Relaxed structures from a DFT study of interstitial Cl in amorphous In-Ga-Zn oxide (In:Ga:Zn = 2:1:2)

They can include metastable forms and reference structures, such as a clean host or a free molecule. Learned potentials proposed many of the starting structures, and made any amorphous part.

A periodic cell (ClGa14In28O91Zn28, charge -1), relaxed in r2SCAN:
162
Lattice="12.7584 0 0 0 12.7584 0 0 0 12.7584" pbc="T T T"
O 3.718 1.781 0.14
O 3.159 8.343 0.105
Zn 4.456 10.011 0.136
Zn 11.196 2.904 0.177
In 8.399 5.428 0.206
Zn 4.526 6.845 0.174
In 0.508 5.644 0.29
O 9.097 0.341 0.482
Ga 0.645 11.878 0.52
Zn 10.218 10.61 0.593
In 5.778 2.54 0.661
O 10.89 8.68 0.769
O 9.506 3.678 0.979
In 7.361 9.113 1.144
O 6.104 10.928 1.082
O 11.719 11.725 1.315
Zn 12.686 8.969 1.399
O 1.614 2.786 1.476
O 8.244 7.118 1.518
O 0.898 7.213 1.682
O 1.889 12.601 1.684
O 4.106 6.427 1.932
In 9.014 1.819 2.037
O 11.36 1.92 1.966
O 6.977 1.6 2.082
O 12.314 4.825 2.057
O 3.652 10.103 2.068
O 4.558 3.291 2.177
In 2.772 8.087 2.22
In 3.172 1.634 2.297
O 9.028 9.941 2.279
Zn 10.365 4.48 2.518
Ga 11.372 0.199 2.604
Zn 0.121 3.047 2.608
In 9.909 8.01 2.632
O 0.99 9.928 2.733
Ga 2.31 11.188 2.735
Ga 4.7 4.985 2.866
O 6.27 8.729 3.091
In 5.375 10.797 3.06
Zn 12.51 6.53 3.233
Zn 7.17 6.963 3.25
O 4.384 0.083 3.265
O 6.491 5.209 3.279
O 9.719 0.252 3.489
Zn 8.703 11.296 3.506
O 10.495 6.028 3.579
O 11.721 8.415 3.557
Zn 6.122 1.008 3.686
O 9.254 3.192 3.759
O 12.551 12.429 3.936
O 6.933 11.916 3.989
Zn 7.484 3.942 4.332
O 3.038 8.034 4.26
In 12.29 10.273 4.282
O 3.013 2 4.416
O 3.747 4.945 4.439
O 8.648 7.672 4.409
O 2.427 11.448 4.539
O 12.478 2.652 4.572
O 6.253 2.47 5.047
O 0.615 6.197 4.954
Zn 2.624 6.345 5.041
O 10.274 10.67 4.991
Ga 3.243 0.268 5.058
Zn 6.032 8.551 5.093
O 4.887 10.172 5.075
Ga 0.185 0.926 5.218
Ga 9.734 6.27 5.279
In 10.386 2.867 5.482
Zn 0.281 4.367 5.488
In 2.892 9.649 5.492
In 4.212 3.299 5.576
Zn 9.827 12.475 5.554
O 8.258 5.208 5.673
Zn 9.28 9.121 5.665
O 0.698 9.485 5.876
In 6.334 11.433 6.01
O 11.137 4.723 6.127
Zn 12.614 7.61 6.097
O 7.438 9.603 6.072
O 4.693 0.079 6.218
O 1.65 0.57 6.215
O 11.351 0.793 6.263
O 10.569 7.639 6.327
O 8.076 12.701 6.388
Zn 7.345 1.872 6.544
O 1.817 3.788 6.566
O 5.54 7.587 6.813
O 9.07 2.526 6.985
O 5.349 4.425 7.035
In 6.86 5.91 7.016
O 2.435 6.718 6.957
Zn 1.82 2.016 7.511
O 3.824 2.306 7.624
O 3.059 9.685 7.617
Ga 1.94 5.148 7.795
Ga 4.734 0.686 7.949
Zn 11.313 4.833 8.035
In 0.909 9.875 7.957
Ga 11.74 0.36 8.071
O 8.073 7.276 8.074
O 12.63 8.068 8.138
In 7.025 9.136 8.123
In 3.773 7.658 8.193
O 6.003 11.095 8.16
O 6.509 1.182 8.317
Zn 10.696 7.854 8.302
O 8.895 10.335 8.394
In 8.16 12.265 8.438
O 12.367 11.438 8.484
O 0.309 1.526 8.584
Ga 4.627 3.723 8.587
O 0.394 5.163 8.739
O 10.111 0.499 8.918
Zn 9.554 2.504 8.854
Cl 7.685 4.393 8.921
O 3.345 4.959 8.977
O 10.323 6.076 9.197
O 3.7 12.734 9.255
O 11.109 3.474 9.426
In 4.163 10.665 9.38
O 5.025 8.693 9.505
Zn 0.442 6.877 9.595
Ga 8.752 7.05 9.827
O 2.386 7.363 9.884
O 1.592 10.141 9.922
O 5.285 3.238 10.208
O 10.168 8.375 10.216
O 7.518 8.76 10.175
In 6.82 1.801 10.336
In 0.063 2.575 10.379
In 9.095 10.176 10.484
O 7.996 12.252 10.543
O 8.756 2.279 10.631
In 12.711 11.286 10.594
Zn 3.064 5.719 10.738
Zn 10.845 4.874 10.759
O 2.081 2.376 10.899
Zn 6.218 4.842 10.938
Ga 6.117 7.837 10.919
O 4.93 6.317 11.108
O 7.586 6.39 11.127
In 9.862 0.544 11.218
In 3.154 0.422 11.304
O 10.765 11.288 11.281
O 3.997 11.181 11.435
O 0.154 7.216 11.526
In 1.753 8.714 11.45
O 11.597 1.502 11.679
O 1.122 12.634 11.665
O 12.402 4.109 11.894
Zn 10.987 7.707 11.877
O 6.081 0.96 12.043
O 10.237 5.947 12.19
O 2.44 4.958 12.379
O 8.443 10.296 12.479
Ga 2.377 3.114 12.565
O 5.817 8.432 12.64
O 0.583 10.114 12.577
O 6.692 4.248 12.713
In 7.307 12.158 12.678

A periodic cell (ClGa14In28O91Zn28, charge -1), relaxed in HSE06:
162
Lattice="12.7584 0 0 0 12.7584 0 0 0 12.7584" pbc="T T T"
O 3.73 1.756 0.128
O 3.15 8.358 0.113
Zn 4.45 10.024 0.14
Zn 11.188 2.902 0.176
In 8.397 5.429 0.198
Zn 4.527 6.877 0.179
In 0.521 5.629 0.292
O 9.073 0.363 0.479
Ga 0.642 11.848 0.528
Zn 10.223 10.584 0.588
In 5.796 2.546 0.666
O 10.89 8.664 0.773
O 9.505 3.688 0.985
In 7.355 9.117 1.146
O 6.111 10.934 1.087
O 11.709 11.729 1.308
Zn 12.689 8.95 1.415
O 1.63 2.752 1.488
O 8.245 7.122 1.499
O 0.914 7.201 1.685
O 1.894 12.581 1.672
O 4.104 6.437 1.935
In 9.015 1.834 2.035
O 11.355 1.919 1.965
O 6.985 1.678 2.127
O 4.534 3.313 2.125
O 12.33 4.821 2.057
O 3.656 10.097 2.082
In 2.777 8.084 2.228
In 3.197 1.625 2.291
O 9.018 9.932 2.271
Zn 10.38 4.478 2.522
Ga 11.362 0.199 2.595
Zn 0.128 3.037 2.601
In 9.906 8.013 2.624
O 0.982 9.946 2.739
Ga 2.316 11.187 2.738
Ga 4.692 4.984 2.859
O 6.271 8.731 3.092
In 5.378 10.794 3.063
O 4.395 0.081 3.249
Zn 12.517 6.531 3.241
Zn 7.171 6.959 3.219
O 6.478 5.209 3.277
O 9.712 0.255 3.477
O 11.716 8.426 3.541
Zn 8.702 11.302 3.489
O 10.493 6.04 3.569
Zn 6.128 1.007 3.696
O 9.265 3.2 3.764
O 12.533 12.43 3.932
O 6.928 11.909 3.995
Zn 7.485 3.949 4.328
O 3.008 8.054 4.269
In 12.289 10.275 4.277
O 3.081 2.007 4.412
O 3.756 4.945 4.44
O 8.646 7.676 4.386
O 2.448 11.46 4.537
O 12.471 2.652 4.573
O 0.621 6.211 4.968
O 10.277 10.673 4.972
Ga 3.257 0.279 5.059
O 6.263 2.476 5.071
Zn 2.637 6.354 5.056
Zn 6.043 8.567 5.104
O 4.889 10.177 5.077
Ga 0.17 0.925 5.208
Ga 9.72 6.28 5.262
In 10.39 2.878 5.476
Zn 0.274 4.377 5.498
In 2.892 9.671 5.493
In 4.242 3.316 5.579
Zn 9.285 9.122 5.64
Zn 9.835 12.475 5.551
O 8.237 5.237 5.67
O 0.695 9.512 5.875
In 6.34 11.429 6.013
O 11.128 4.72 6.118
Zn 12.596 7.63 6.088
O 7.45 9.612 6.075
O 4.698 0.06 6.226
O 1.651 0.596 6.182
O 11.355 0.787 6.266
O 10.556 7.637 6.316
O 8.08 12.685 6.401
Zn 7.36 1.859 6.561
O 1.803 3.798 6.571
O 5.558 7.602 6.837
O 9.088 2.522 6.973
In 6.856 5.916 7.033
O 2.504 6.689 6.982
O 5.323 4.46 7.062
Zn 1.815 2.027 7.491
O 3.838 2.303 7.603
O 3.043 9.711 7.62
Ga 1.944 5.143 7.809
Ga 4.738 0.692 7.944
Zn 11.309 4.843 8.028
In 0.897 9.892 7.954
Ga 11.749 0.368 8.073
O 8.073 7.273 8.085
O 12.615 8.095 8.121
In 7.053 9.133 8.115
In 3.768 7.715 8.196
O 6.021 11.071 8.155
O 6.512 1.162 8.327
Zn 10.687 7.854 8.299
O 8.902 10.333 8.409
In 8.183 12.256 8.443
O 12.384 11.457 8.491
O 0.314 1.535 8.586
Ga 4.613 3.712 8.594
O 0.375 5.218 8.698
Zn 9.57 2.5 8.849
O 10.118 0.491 8.914
Cl 7.686 4.396 8.913
O 3.267 4.838 9.038
O 10.317 6.081 9.191
O 3.73 12.734 9.267
O 11.127 3.473 9.415
In 4.231 10.687 9.387
O 5.005 8.706 9.525
Zn 0.455 6.91 9.575
Ga 8.752 7.039 9.832
O 2.397 7.355 9.886
O 1.508 10.083 9.935
O 5.31 3.232 10.195
O 10.148 8.368 10.225
O 7.5 8.767 10.166
In 6.817 1.79 10.335
In 0.048 2.554 10.39
In 9.08 10.162 10.492
O 7.997 12.237 10.54
O 8.746 2.256 10.604
In 12.682 11.258 10.601
Zn 10.868 4.88 10.742
Zn 3.07 5.711 10.745
O 2.046 2.335 10.937
Zn 6.217 4.842 10.943
Ga 6.114 7.838 10.919
O 4.93 6.318 11.116
O 7.575 6.397 11.121
In 9.847 0.537 11.218
In 3.111 0.404 11.305
O 10.746 11.281 11.274
O 3.983 11.186 11.426
O 0.16 7.196 11.53
In 1.743 8.696 11.462
O 11.568 1.503 11.668
O 1.098 12.59 11.663
O 12.397 4.105 11.896
Zn 10.988 7.689 11.879
O 6.133 0.979 12.067
O 10.21 5.94 12.16
O 2.429 4.933 12.385
O 8.435 10.294 12.48
Ga 2.388 3.092 12.58
O 5.819 8.446 12.635
O 0.576 10.09 12.593
O 6.711 4.242 12.707
In 7.315 12.148 12.672
